Relaxed point defects in ScB3C3 (P-62m)

Each is one defect in a periodic cell, named by the atoms that it adds and removes. Nearby atoms may have rearranged, and its site needn't be the most stable one. Unless it was free, the lattice is the bulk crystal's, which may come from another functional.

One interstitial Sc atom (B36C36Sc13, charge +2, atomic moments summing to 0.7 μB), relaxed in r2SCAN:
85
Lattice="4.6985 -8.138 3.7619 -9.397 0 3.7619 -4.6985 -8.138 -3.7619" pbc="T T T"
B -3.162 -10.803 -1.882
B -5.51 -9.537 -1.898
C -3.932 -9.473 -1.903
C -6.242 -8.139 -1.878
B -3.095 -8.139 -1.864
C -3.926 -6.802 -1.889
B -5.5 -6.745 -1.894
B -3.167 -5.463 -1.911
B -7.78 -8.154 -1.847
Sc -2.39 -12.202 -0.011
Sc -9.44 -8.46 0.001
Sc -4.713 -8.142 0
Sc -9.387 -5.436 -0.001
Sc -2.321 -4.103 0.003
Sc -6.752 -3.932 -0.003
C -8.628 -6.82 1.718
C -10.989 -5.406 1.744
C -1.557 -13.54 1.818
C -8.601 -12.205 1.823
B -0.724 -12.202 1.795
C -6.29 -10.856 1.833
C -1.57 -10.861 1.809
B -7.864 -10.803 1.809
B -7.783 -8.144 1.845
B -10.227 -6.788 1.836
B -7.804 -5.452 1.82
C -8.58 -4.069 1.773
B -10.167 -4.027 1.805
B -5.506 -1.413 1.802
C -3.922 -1.351 1.811
B -5.528 -14.929 1.929
B -7.867 -13.603 1.905
B -3.105 -13.593 1.936
B -10.144 -12.208 1.851
B -5.467 -12.171 1.949
C 0.803 -12.197 1.939
C -10.984 -10.875 1.875
B -3.15 -10.801 1.901
C -8.633 -9.48 1.936
B -5.51 -9.531 1.867
C -3.928 -9.475 1.873
B -0.804 -9.522 1.868
C 0.772 -9.461 1.884
C -6.245 -8.137 1.879
B -3.083 -8.141 1.87
C -1.539 -8.135 1.895
B 1.624 -8.132 1.879
C -3.925 -6.809 1.865
C 0.777 -6.798 1.878
B -5.499 -6.745 1.889
B -0.809 -6.742 1.885
B -3.157 -5.476 1.878
B 1.544 -5.466 1.888
C -6.256 -5.406 1.939
C -1.575 -5.411 1.864
C -3.883 -4.076 1.903
B -0.734 -4.069 1.879
C 0.803 -4.071 1.899
B -7.851 -2.666 1.863
B -3.147 -2.686 1.865
C -1.575 -2.74 1.874
C -3.925 -14.96 2.037
C -6.286 -13.544 2.002
C -3.877 -12.204 2.005
B 1.536 -10.787 1.963
B -10.22 -9.549 1.983
C -10.951 -8.157 1.971
B -5.415 -4.076 1.989
C -6.267 -2.737 1.952
Sc 0.04 -8.107 3.746
Sc -9.389 -16.271 3.757
Sc -7.279 -12.034 3.759
Sc -9.367 -8.105 3.778
Sc -4.71 -8.149 3.755
Sc -7.107 -4.077 3.773
Sc -2.315 -4.108 3.756
C -3.927 -9.478 5.625
C -1.548 -8.158 5.584
C -6.236 -8.134 5.649
B -3.093 -8.142 5.615
C -3.925 -6.803 5.633
B -5.504 -6.736 5.635
C -6.279 -5.403 5.63
C -6.291 -10.853 5.683
B -5.506 -9.526 5.655

One interstitial B atom (B37C36Sc12, charge +3), loosely relaxed in r2SCAN:
85
Lattice="4.6985 -8.138 3.7619 -9.397 0 3.7619 -4.6985 -8.138 -3.7619" pbc="T T T"
B -3.161 -10.805 -1.867
B -5.511 -9.533 -1.915
C -3.933 -9.478 -1.903
B -3.107 -8.151 -1.908
B -7.78 -8.137 -1.93
C -6.241 -8.137 -1.906
C -3.913 -6.8 -1.908
B -5.501 -6.742 -1.895
B -3.177 -5.461 -1.924
Sc -9.404 -8.223 -0.103
Sc -2.381 -12.226 -0.007
Sc 0.006 -8.23 0.043
Sc -4.712 -8.147 -0.022
Sc -2.44 -4.034 0.044
B -7.856 -13.609 1.844
C -8.591 -12.203 1.843
B -0.726 -12.214 1.829
C 0.818 -12.209 1.836
C -6.274 -10.863 1.841
B -7.853 -10.802 1.816
C -8.628 -9.467 1.825
C -3.927 -9.477 1.84
B -7.779 -8.159 1.828
B -3.085 -8.144 1.836
C -8.641 -6.794 1.842
C 0.775 -6.801 1.808
B -0.809 -6.744 1.823
C -10.955 -5.396 1.84
B -9.395 -5.426 1.761
C -1.576 -5.408 1.795
B -0.736 -4.067 1.811
C -1.578 -2.729 1.835
B -5.516 -1.403 1.828
C -3.931 -1.342 1.83
B -5.509 -14.881 1.871
C -3.926 -14.941 1.876
B -3.155 -13.608 1.905
C -6.274 -13.545 1.874
C -1.569 -13.547 1.876
B -10.127 -12.21 1.893
B -5.431 -12.206 1.873
C -3.891 -12.209 1.937
C -10.969 -10.872 1.907
C -1.569 -10.873 1.865
B -3.159 -10.808 1.881
B 1.528 -10.808 1.856
B -10.198 -9.55 1.861
B -5.507 -9.531 1.856
B -0.812 -9.54 1.886
C 0.771 -9.479 1.867
C -10.964 -8.185 1.864
C -6.25 -8.129 1.864
C -1.546 -8.144 1.858
B 1.618 -8.137 1.85
B -10.276 -6.86 1.869
B -5.483 -6.754 1.872
C -3.919 -6.807 1.854
B -7.715 -5.471 1.891
B -3.157 -5.473 1.862
B 1.544 -5.468 1.854
C -6.222 -5.405 1.887
C -8.59 -4.092 1.876
B -5.423 -4.058 1.88
C -3.893 -4.067 1.895
C 0.805 -4.068 1.86
B -10.201 -3.95 1.871
B -7.84 -2.66 1.863
C -6.282 -2.743 1.862
B -3.157 -2.665 1.883
Sc -7.119 -12.162 3.659
Sc -2.27 -12.17 3.685
Sc -4.683 -8.146 3.74
Sc -0.003 -8.106 3.731
Sc -2.315 -4.087 3.731
Sc -6.976 -4.021 3.828
C -6.303 -10.828 5.622
B -5.507 -9.511 5.628
C -3.931 -9.489 5.619
C -6.24 -8.131 5.629
B -3.089 -8.144 5.609
C -1.55 -8.144 5.616
C -3.924 -6.804 5.607
B -5.502 -6.74 5.621
C -6.27 -5.406 5.635
Sc -4.708 -8.126 7.501

One interstitial B atom (B37C36Sc12, charge +2, atomic moments summing to 0.6 μB), loosely relaxed in r2SCAN:
85
Lattice="4.6985 -8.138 3.7619 -9.397 0 3.7619 -4.6985 -8.138 -3.7619" pbc="T T T"
B -3.165 -10.809 -1.874
B -5.511 -9.534 -1.91
C -3.934 -9.479 -1.907
B -3.108 -8.152 -1.91
B -7.781 -8.136 -1.923
C -6.24 -8.136 -1.898
C -3.91 -6.803 -1.911
B -5.499 -6.743 -1.896
B -3.173 -5.46 -1.92
Sc -9.4 -8.226 -0.093
Sc -2.383 -12.215 -0.012
Sc -4.705 -8.155 -0.023
Sc 0.007 -8.234 0.04
Sc -2.433 -4.031 0.038
B -9.389 -5.424 1.743
B -7.856 -13.608 1.85
C -8.592 -12.205 1.847
B -0.727 -12.215 1.827
C 0.818 -12.209 1.846
C -6.276 -10.862 1.846
B -7.857 -10.802 1.825
C -8.63 -9.468 1.831
C -3.928 -9.476 1.847
B -7.783 -8.156 1.833
B -3.086 -8.144 1.838
C -8.641 -6.799 1.845
C -3.92 -6.809 1.848
C 0.773 -6.806 1.813
B -0.81 -6.746 1.83
B 1.541 -5.466 1.845
C -10.952 -5.394 1.839
C -1.577 -5.407 1.807
B -0.738 -4.07 1.818
C -1.58 -2.729 1.838
B -5.516 -1.402 1.827
C -3.929 -1.341 1.83
B -5.507 -14.883 1.881
C -3.923 -14.942 1.883
B -3.154 -13.605 1.899
C -6.273 -13.543 1.875
C -1.567 -13.547 1.862
B -10.129 -12.213 1.887
B -5.433 -12.208 1.868
C -3.893 -12.21 1.917
C -10.971 -10.873 1.9
C -1.571 -10.874 1.853
B -3.161 -10.811 1.874
B 1.526 -10.809 1.863
B -10.202 -9.553 1.864
B -5.509 -9.53 1.858
B -0.814 -9.541 1.888
C 0.77 -9.479 1.869
C -10.963 -8.184 1.867
C -6.248 -8.126 1.865
C -1.546 -8.143 1.864
B 1.615 -8.136 1.851
B -10.273 -6.861 1.874
B -5.484 -6.755 1.87
B -7.718 -5.469 1.889
B -3.158 -5.472 1.868
C -6.222 -5.402 1.874
C -8.587 -4.087 1.871
B -5.423 -4.058 1.869
C -3.892 -4.067 1.901
C 0.804 -4.07 1.853
B -10.198 -3.952 1.873
B -7.843 -2.664 1.856
C -6.279 -2.74 1.853
B -3.159 -2.666 1.885
Sc -7.111 -12.159 3.67
Sc -2.275 -12.166 3.691
Sc -4.678 -8.149 3.741
Sc 0 -8.108 3.736
Sc -2.313 -4.084 3.735
Sc -6.978 -4.008 3.814
C -6.301 -10.828 5.622
B -5.506 -9.51 5.626
C -3.931 -9.485 5.618
C -6.24 -8.13 5.627
B -3.09 -8.143 5.612
C -1.548 -8.14 5.62
C -3.924 -6.806 5.608
B -5.503 -6.739 5.619
C -6.272 -5.406 5.628
Sc -4.707 -8.136 7.501

C in place of one Sc atom (B36C37Sc11, charge +1), relaxed in r2SCAN:
84
Lattice="4.6985 -8.138 3.7619 -9.397 0 3.7619 -4.6985 -8.138 -3.7619" pbc="T T T"
C -3.893 -9.35 -2.276
C -3.892 -6.928 -2.278
B -3.155 -10.774 -2.096
B -5.584 -9.466 -2.148
B -5.584 -6.81 -2.147
B -3.154 -5.502 -2.099
C -6.273 -8.139 -1.916
B -7.811 -8.138 -1.759
B -2.982 -8.139 -1.73
Sc -2.417 -12.152 -0.079
Sc -4.763 -8.139 -0.057
Sc -2.416 -4.125 -0.082
Sc -9.326 -8.14 0.144
Sc 0.069 -8.137 0.148
C -13.108 -8.139 0.544
C -1.578 -13.575 1.702
C -1.579 -2.701 1.699
B -7.851 -13.652 1.795
B -3.173 -13.632 1.824
C 0.796 -12.259 1.759
B -10.147 -12.216 1.827
C -8.613 -12.216 1.787
B -5.436 -12.236 1.808
C -3.895 -12.222 1.829
B -0.753 -12.233 1.753
C -6.273 -10.883 1.792
C -1.583 -10.89 1.84
C -10.988 -10.841 1.82
B -7.842 -10.821 1.831
B -3.164 -10.822 1.816
B -5.495 -9.537 1.823
C -3.926 -9.477 1.761
B -3.093 -8.139 1.809
C -3.926 -6.8 1.763
B -5.494 -6.741 1.827
B -7.84 -5.456 1.835
B -3.164 -5.455 1.812
C -10.988 -5.436 1.817
C -6.272 -5.396 1.795
C -1.584 -5.387 1.835
B -10.146 -4.059 1.824
C -8.612 -4.064 1.792
C -3.895 -4.056 1.826
B -5.435 -4.041 1.809
B -0.754 -4.042 1.751
C 0.794 -4.017 1.764
B -7.848 -2.625 1.801
B -3.173 -2.645 1.822
C -6.294 -13.561 1.86
B 1.525 -10.823 1.867
C -6.225 -8.139 1.881
B 1.522 -5.45 1.873
C -6.293 -2.721 1.863
C -3.96 -14.955 1.99
B -10.168 -9.543 2.037
C -8.607 -9.486 2.018
B -0.827 -9.547 1.995
C 0.746 -9.497 2.036
B -7.752 -8.138 2.014
C -1.558 -8.139 2.015
B 1.6 -8.135 1.979
C -8.606 -6.792 2.018
C 0.745 -6.779 2.038
B -10.168 -6.734 2.036
B -0.828 -6.729 1.996
C -3.961 -1.324 1.99
B -5.548 -14.914 2.068
B -5.549 -1.362 2.072
C -10.886 -8.139 2.192
Sc -7.049 -12.171 3.664
Sc -2.348 -12.235 3.687
Sc -7.048 -4.111 3.67
Sc -2.349 -4.045 3.684
Sc -4.609 -8.14 3.777
Sc -0.035 -8.139 3.862
C -6.313 -8.138 5.471
C -6.308 -10.883 5.631
C -6.311 -5.395 5.639
B -5.529 -9.486 5.655
C -4.013 -9.501 5.682
B -5.529 -6.78 5.664
C -4.013 -6.786 5.698
C -1.626 -8.141 6.111
B -3.253 -8.129 6.396

C in place of one Sc atom (B36C37Sc11, charge -1), relaxed in r2SCAN:
84
Lattice="4.6985 -8.138 3.7619 -9.397 0 3.7619 -4.6985 -8.138 -3.7619" pbc="T T T"
C -3.964 -8.138 -2.95
B -3.16 -10.776 -2.003
B -5.584 -9.463 -2.009
C -3.918 -9.362 -2.037
C -3.919 -6.915 -2.035
B -5.584 -6.812 -2.007
B -3.16 -5.502 -2.003
B -7.836 -8.138 -1.752
C -6.312 -8.138 -1.82
B -2.996 -8.139 -1.569
Sc -2.378 -12.183 -0.062
Sc -2.378 -4.095 -0.063
Sc -4.771 -8.138 0.016
Sc -9.443 -8.139 0.076
Sc 0.111 -8.139 0.104
B -7.882 -13.605 1.792
B -3.168 -13.617 1.844
C -1.582 -13.572 1.756
C -6.287 -13.54 1.832
C 0.798 -12.257 1.816
B -10.153 -12.192 1.82
C -8.608 -12.185 1.821
B -5.437 -12.216 1.82
C -3.892 -12.214 1.831
B -0.749 -12.234 1.798
C -6.273 -10.872 1.826
C -1.576 -10.887 1.841
C -10.99 -10.834 1.833
B -7.856 -10.804 1.846
B -3.158 -10.816 1.825
C -3.923 -9.476 1.793
B -3.088 -8.138 1.826
C -3.923 -6.8 1.797
B -7.856 -5.473 1.844
B -3.158 -5.46 1.824
C -10.991 -5.443 1.832
C -6.273 -5.405 1.824
C -1.576 -5.389 1.839
B -10.153 -4.085 1.821
C -8.608 -4.092 1.823
B -5.436 -4.06 1.82
C -3.892 -4.063 1.832
B -0.749 -4.042 1.798
C 0.798 -4.021 1.817
B -7.882 -2.672 1.794
C -6.287 -2.737 1.835
B -3.167 -2.659 1.845
C -1.58 -2.704 1.758
B 1.535 -10.835 1.869
C -8.61 -9.471 1.949
B -5.499 -9.534 1.859
B -7.769 -8.138 1.939
C -6.231 -8.139 1.89
C -8.61 -6.806 1.949
B -5.498 -6.743 1.861
B 1.536 -5.442 1.869
B -5.541 -14.884 1.971
C -3.96 -14.938 1.98
B -10.178 -9.529 1.998
B -0.81 -9.543 1.959
C 0.767 -9.496 1.997
C -1.543 -8.138 1.974
B 1.632 -8.138 1.958
C 0.768 -6.781 1.998
B -10.178 -6.748 1.998
B -0.81 -6.732 1.96
B -5.541 -1.393 1.971
C -3.96 -1.339 1.979
C -10.886 -8.139 2.146
Sc -7.06 -12.207 3.678
Sc -2.365 -12.22 3.726
Sc -7.06 -4.073 3.677
Sc -2.364 -4.059 3.725
Sc -4.656 -8.141 3.778
Sc -0.009 -8.139 3.827
C -3.943 -9.503 5.503
C -6.265 -8.139 5.506
C -3.943 -6.775 5.504
C -6.287 -10.885 5.61
B -5.514 -9.525 5.604
B -5.514 -6.753 5.604
C -6.286 -5.393 5.609
B -3.157 -8.139 5.73
C -1.591 -8.139 5.82

C in place of one Sc atom (B36C37Sc11, charge -3), relaxed in r2SCAN:
84
Lattice="4.6985 -8.138 3.7619 -9.397 0 3.7619 -4.6985 -8.138 -3.7619" pbc="T T T"
B -3.17 -10.791 -1.875
B -5.5 -9.507 -1.881
B -3.116 -8.131 -1.899
B -5.485 -6.777 -1.917
C -3.92 -9.484 -1.772
B -7.772 -8.139 -1.846
C -6.257 -8.14 -1.754
C -3.92 -6.792 -1.782
B -3.16 -5.476 -1.834
Sc -7.048 -12.202 0.032
Sc -2.375 -12.165 -0.036
Sc -9.341 -8.123 0.016
Sc -4.693 -8.132 -0.021
Sc 0.002 -8.132 0.016
Sc -2.375 -4.106 0.025
B -3.152 -13.611 1.812
C -1.569 -13.56 1.76
B -0.732 -12.215 1.814
C -10.97 -10.856 1.831
B -7.815 -2.739 1.759
C -6.269 -2.74 1.832
B -5.512 -14.889 1.915
C -3.932 -14.939 1.871
B -7.866 -13.597 1.877
C -6.273 -13.537 1.916
B -10.14 -12.188 1.869
C -8.596 -12.186 1.913
B -5.439 -12.209 1.918
C -3.888 -12.207 1.874
C 0.808 -12.202 1.901
C -6.272 -10.87 1.926
C -1.576 -10.876 1.857
B -7.853 -10.804 1.922
B -3.158 -10.809 1.868
B 1.553 -10.809 1.93
B -10.206 -9.516 1.864
C -8.623 -9.468 1.903
B -5.494 -9.522 1.897
C -3.925 -9.471 1.863
B -0.802 -9.535 1.902
C 0.767 -9.477 1.904
C -10.946 -8.127 1.854
B -7.773 -8.135 1.908
C -6.233 -8.14 1.894
B -3.1 -8.142 1.891
C -1.544 -8.139 1.921
B 1.612 -8.125 1.854
C -8.619 -6.797 1.898
B -5.495 -6.756 1.885
C -3.926 -6.808 1.887
C 0.759 -6.786 1.882
B -10.204 -6.738 1.881
B -0.813 -6.74 1.908
B -7.845 -5.465 1.877
B -3.162 -5.471 1.925
B 1.529 -5.452 1.873
C -10.966 -5.396 1.901
C -6.271 -5.411 1.862
C -1.583 -5.402 1.91
B -10.143 -4.053 1.915
C -8.585 -4.074 1.862
B -5.437 -4.076 1.874
C -3.896 -4.072 1.926
B -0.752 -4.058 1.878
C 0.792 -4.062 1.861
B -3.159 -2.672 1.894
C -1.583 -2.721 1.855
B -5.511 -1.381 1.905
C -3.939 -1.339 1.895
Sc -2.307 -12.283 3.69
Sc -7.076 -12.224 3.785
Sc -4.698 -8.124 3.816
Sc 0.024 -8.13 3.766
Sc -7.067 -4.049 3.777
C -3.881 -9.533 5.281
C -6.272 -8.09 5.532
C -3.953 -6.75 5.523
B -5.517 -6.719 5.64
C -6.289 -5.381 5.648
C -6.272 -10.865 5.758
B -5.526 -9.476 5.795
B -3.119 -8.093 5.778
C -1.546 -8.135 5.757
C -4.208 -8.987 6.581

C in place of one Sc atom (B36C37Sc11, charge -5), relaxed in r2SCAN:
84
Lattice="4.6985 -8.138 3.7619 -9.397 0 3.7619 -4.6985 -8.138 -3.7619" pbc="T T T"
B -5.489 -9.496 -1.867
B -3.131 -8.134 -1.88
B -5.498 -6.753 -1.872
B -3.17 -10.788 -1.791
B -7.769 -8.123 -1.841
C -6.256 -8.129 -1.751
C -3.932 -6.787 -1.781
B -3.177 -5.471 -1.837
C -3.925 -9.471 -1.716
Sc -7.06 -12.215 0.019
Sc -2.352 -12.191 0.017
Sc -9.369 -8.135 0.001
Sc -4.705 -8.119 -0.02
Sc 0.015 -8.127 0.016
Sc -2.345 -4.079 0.002
C -3.941 -9.449 1.822
B 1.644 -8.135 1.85
C -3.934 -6.786 1.842
B -5.513 -6.727 1.845
B -5.515 -14.892 1.889
C -3.932 -14.926 1.904
B -7.872 -13.627 1.859
B -3.155 -13.581 1.911
C -6.274 -13.537 1.884
C -1.583 -13.536 1.876
B -10.15 -12.201 1.891
C -8.601 -12.202 1.888
B -5.448 -12.201 1.894
C -3.899 -12.187 1.887
B -0.756 -12.197 1.911
C 0.797 -12.194 1.919
C -10.976 -10.863 1.91
C -6.283 -10.863 1.892
C -1.592 -10.855 1.876
B -7.861 -10.813 1.896
B -3.17 -10.79 1.86
B 1.557 -10.809 1.895
B -10.215 -9.522 1.883
C -8.631 -9.472 1.885
B -5.501 -9.509 1.869
B -0.806 -9.522 1.889
C 0.766 -9.474 1.88
C -10.957 -8.135 1.859
B -7.788 -8.132 1.884
C -6.249 -8.123 1.858
B -3.109 -8.129 1.862
C -1.546 -8.124 1.898
C -8.634 -6.801 1.886
C 0.775 -6.791 1.873
B -10.217 -6.749 1.87
B -0.801 -6.737 1.895
B -7.867 -5.458 1.908
B -3.158 -5.456 1.883
C -10.982 -5.408 1.873
C -6.286 -5.385 1.89
C -1.573 -5.394 1.888
B 1.547 -5.449 1.898
B -10.153 -4.073 1.893
C -8.614 -4.096 1.928
B -5.435 -4.053 1.908
C -3.885 -4.06 1.898
B -0.74 -4.054 1.891
C 0.803 -4.059 1.932
C -6.236 -2.725 1.921
B -3.144 -2.667 1.878
C -1.569 -2.715 1.851
B -7.867 -2.643 1.95
B -5.49 -1.382 1.901
C -3.92 -1.332 1.88
C -8.622 -1.346 2.605
Sc -7.128 -3.952 3.747
Sc -7.076 -12.234 3.771
Sc 0.032 -8.136 3.763
Sc -4.745 -8.036 3.759
Sc -2.431 -12.053 3.859
C -3.865 -9.582 4.883
C -6.23 -8.132 5.607
C -3.936 -6.807 5.595
C -6.272 -10.873 5.676
B -5.439 -9.513 5.749
B -3.131 -8.183 5.739
C -1.543 -8.142 5.684
B -5.495 -6.758 5.714
C -6.279 -5.401 5.695

C in place of one Sc atom (B36C37Sc11, charge -2, atomic moments summing to 0.6 μB), loosely relaxed in r2SCAN:
84
Lattice="4.6985 -8.138 3.7619 -9.397 0 3.7619 -4.6985 -8.138 -3.7619" pbc="T T T"
B -3.168 -10.792 -1.878
B -5.499 -9.509 -1.87
B -3.114 -8.131 -1.884
B -5.487 -6.773 -1.904
C -3.919 -9.487 -1.755
B -7.772 -8.138 -1.848
C -3.919 -6.788 -1.765
B -3.161 -5.475 -1.839
C -6.258 -8.137 -1.739
Sc -7.04 -12.189 0.01
Sc -2.374 -12.165 -0.038
Sc -9.342 -8.123 0.013
Sc -4.702 -8.128 -0.017
Sc -0.022 -8.134 0.002
Sc -2.385 -4.106 0.022
B -3.152 -13.611 1.806
C -1.568 -13.558 1.758
B -0.731 -12.214 1.806
C -10.969 -10.858 1.825
C -8.584 -4.079 1.848
B -7.805 -2.754 1.765
C -6.267 -2.743 1.826
C -1.583 -2.72 1.844
B -5.511 -14.884 1.903
C -3.932 -14.938 1.858
B -7.859 -13.586 1.867
C -6.275 -13.538 1.901
B -10.137 -12.191 1.865
C -8.592 -12.188 1.903
B -5.437 -12.207 1.907
C -3.888 -12.209 1.869
C 0.809 -12.2 1.882
C -6.271 -10.869 1.914
C -1.574 -10.874 1.854
B -7.852 -10.804 1.912
B -3.157 -10.809 1.873
B 1.549 -10.807 1.916
B -10.206 -9.519 1.856
C -8.623 -9.468 1.898
B -5.497 -9.525 1.907
C -3.924 -9.474 1.889
B -0.804 -9.533 1.898
C 0.77 -9.473 1.893
C -10.947 -8.127 1.85
B -7.775 -8.135 1.914
C -6.234 -8.14 1.922
B -3.096 -8.141 1.903
C -1.545 -8.139 1.917
B 1.602 -8.124 1.852
C -8.619 -6.799 1.899
B -5.496 -6.755 1.901
C -3.927 -6.807 1.91
C 0.759 -6.79 1.876
B -10.204 -6.736 1.874
B -0.813 -6.741 1.903
B -7.843 -5.469 1.871
B -3.162 -5.471 1.924
B 1.532 -5.455 1.869
C -10.964 -5.392 1.89
C -6.27 -5.412 1.862
C -1.583 -5.403 1.904
B -10.138 -4.054 1.91
B -5.435 -4.079 1.869
C -3.895 -4.072 1.92
B -0.749 -4.059 1.865
C 0.793 -4.066 1.851
B -3.16 -2.669 1.882
B -5.514 -1.385 1.902
C -3.942 -1.338 1.888
Sc -2.301 -12.29 3.683
Sc -7.069 -12.222 3.784
Sc -4.69 -8.143 3.802
Sc 0.023 -8.132 3.773
Sc -7.058 -4.061 3.781
C -3.883 -9.547 5.362
C -3.95 -6.751 5.547
C -6.271 -8.092 5.559
C -6.286 -5.386 5.643
C -6.272 -10.86 5.748
C -1.551 -8.133 5.747
B -5.514 -6.723 5.65
B -5.566 -9.467 5.808
B -3.109 -8.05 5.799
C -4.205 -8.985 6.606

C in place of one Sc atom (B36C37Sc11, charge -4, atomic moments summing to 0.6 μB), relaxed in r2SCAN:
84
Lattice="4.6985 -8.138 3.7619 -9.397 0 3.7619 -4.6985 -8.138 -3.7619" pbc="T T T"
B -5.49 -9.497 -1.864
B -3.13 -8.134 -1.881
B -5.5 -6.751 -1.868
B -3.17 -10.788 -1.796
B -7.77 -8.123 -1.847
C -3.93 -6.785 -1.778
B -3.176 -5.47 -1.84
C -3.926 -9.473 -1.715
C -6.258 -8.127 -1.744
Sc -7.052 -12.209 0.01
Sc -2.356 -12.189 0.016
Sc -9.367 -8.14 -0.003
Sc -4.706 -8.117 -0.024
Sc -0.007 -8.13 0.003
Sc -2.359 -4.089 0.005
C -3.939 -9.448 1.841
C -10.959 -8.134 1.846
B 1.636 -8.134 1.849
C -3.933 -6.785 1.848
B -5.513 -6.726 1.844
C -1.571 -2.714 1.846
B -5.514 -14.885 1.888
C -3.933 -14.925 1.888
B -7.868 -13.62 1.862
B -3.156 -13.581 1.904
C -6.276 -13.536 1.888
C -1.582 -13.535 1.873
B -10.147 -12.202 1.893
C -8.598 -12.204 1.89
B -5.446 -12.198 1.897
C -3.899 -12.186 1.891
B -0.754 -12.196 1.905
C 0.798 -12.192 1.913
C -10.974 -10.864 1.905
C -6.282 -10.86 1.891
C -1.589 -10.854 1.88
B -7.86 -10.812 1.895
B -3.168 -10.79 1.872
B 1.552 -10.805 1.898
B -10.216 -9.523 1.874
C -8.631 -9.472 1.882
B -5.502 -9.509 1.87
B -0.808 -9.521 1.887
C 0.769 -9.47 1.872
B -7.789 -8.132 1.883
C -6.249 -8.123 1.863
B -3.106 -8.127 1.865
C -1.547 -8.125 1.894
C -8.635 -6.803 1.885
C 0.776 -6.794 1.867
B -10.217 -6.747 1.862
B -0.801 -6.737 1.89
B -7.866 -5.461 1.908
B -3.157 -5.457 1.888
B 1.548 -5.451 1.898
C -10.981 -5.405 1.87
C -6.284 -5.388 1.889
C -1.572 -5.396 1.892
B -10.148 -4.073 1.9
C -8.612 -4.102 1.927
B -5.432 -4.056 1.908
C -3.885 -4.061 1.904
B -0.739 -4.053 1.886
C 0.803 -4.061 1.929
B -7.861 -2.664 1.944
C -6.238 -2.731 1.913
B -3.146 -2.665 1.873
B -5.497 -1.386 1.895
C -3.924 -1.331 1.867
C -8.603 -1.357 2.593
Sc -4.75 -8.032 3.741
Sc -7.073 -12.228 3.778
Sc -2.415 -12.086 3.847
Sc 0.034 -8.13 3.772
Sc -7.118 -3.965 3.755
C -3.867 -9.586 4.912
C -6.229 -8.132 5.621
C -3.935 -6.805 5.605
C -6.269 -10.865 5.692
C -1.548 -8.139 5.689
B -5.494 -6.757 5.714
C -6.277 -5.403 5.691
B -5.476 -9.502 5.769
B -3.126 -8.146 5.766

C in place of one B atom (B35C37Sc12, charge +1), loosely relaxed in r2SCAN:
84
Lattice="4.6985 -8.138 3.7619 -9.397 0 3.7619 -4.6985 -8.138 -3.7619" pbc="T T T"
B -3.137 -10.793 -1.875
B -5.486 -9.501 -1.881
C -3.879 -9.419 -1.885
B -7.78 -8.136 -1.892
C -6.234 -8.136 -1.881
C -3.125 -8.135 -1.889
C -3.882 -6.853 -1.883
B -5.489 -6.769 -1.879
B -3.137 -5.481 -1.876
Sc -7.048 -12.194 0.002
Sc -2.341 -12.215 0.005
Sc -9.389 -8.138 -0.015
Sc -4.712 -8.137 0.046
Sc -0.003 -8.139 0.021
Sc -7.046 -4.08 0.003
Sc -2.341 -4.059 0.005
B -5.502 -14.877 1.884
C -3.919 -14.939 1.882
B -7.853 -13.599 1.879
B -3.142 -13.611 1.884
C -1.552 -13.56 1.873
C -6.272 -13.543 1.867
B -10.136 -12.206 1.862
C -8.597 -12.204 1.887
B -5.434 -12.206 1.87
C -3.886 -12.211 1.889
B -0.73 -12.216 1.874
C 0.81 -12.231 1.891
C -10.973 -10.864 1.875
C -6.283 -10.865 1.884
C -1.57 -10.876 1.878
B -7.873 -10.804 1.888
B -3.152 -10.815 1.883
B 1.544 -10.823 1.882
B -10.241 -9.521 1.888
C -8.652 -9.463 1.881
B -5.512 -9.535 1.886
C -3.925 -9.477 1.86
B -0.804 -9.538 1.893
C 0.777 -9.482 1.878
C -11.032 -8.138 1.892
B -7.803 -8.137 1.878
C -6.255 -8.138 1.891
B -3.083 -8.135 1.867
C -1.542 -8.137 1.9
B 1.612 -8.137 1.875
B -10.243 -6.753 1.885
C -8.655 -6.813 1.884
C -3.927 -6.795 1.863
C 0.777 -6.793 1.88
B -5.514 -6.738 1.89
B -0.804 -6.735 1.893
B -7.874 -5.473 1.888
B -3.152 -5.458 1.881
B 1.543 -5.45 1.878
C -10.974 -5.409 1.872
C -6.285 -5.408 1.883
C -1.57 -5.397 1.875
B -10.135 -4.068 1.864
C -8.596 -4.072 1.888
B -5.434 -4.067 1.871
C -3.887 -4.062 1.888
B -0.731 -4.056 1.874
C 0.81 -4.043 1.892
B -7.853 -2.676 1.88
C -6.273 -2.731 1.871
B -3.14 -2.663 1.886
C -1.55 -2.71 1.875
B -5.5 -1.398 1.884
C -3.917 -1.335 1.88
Sc -7.053 -12.205 3.751
Sc -4.695 -8.136 3.759
Sc 0 -8.138 3.763
Sc -7.053 -4.071 3.752
C -6.274 -10.872 5.626
B -5.507 -9.537 5.635
C -3.923 -9.478 5.64
B -3.08 -8.136 5.631
C -3.924 -6.797 5.642
B -5.508 -6.737 5.635
C -6.275 -5.402 5.624
C -6.243 -8.137 5.65
C -1.539 -8.138 5.658
Sc -4.704 -8.136 7.47
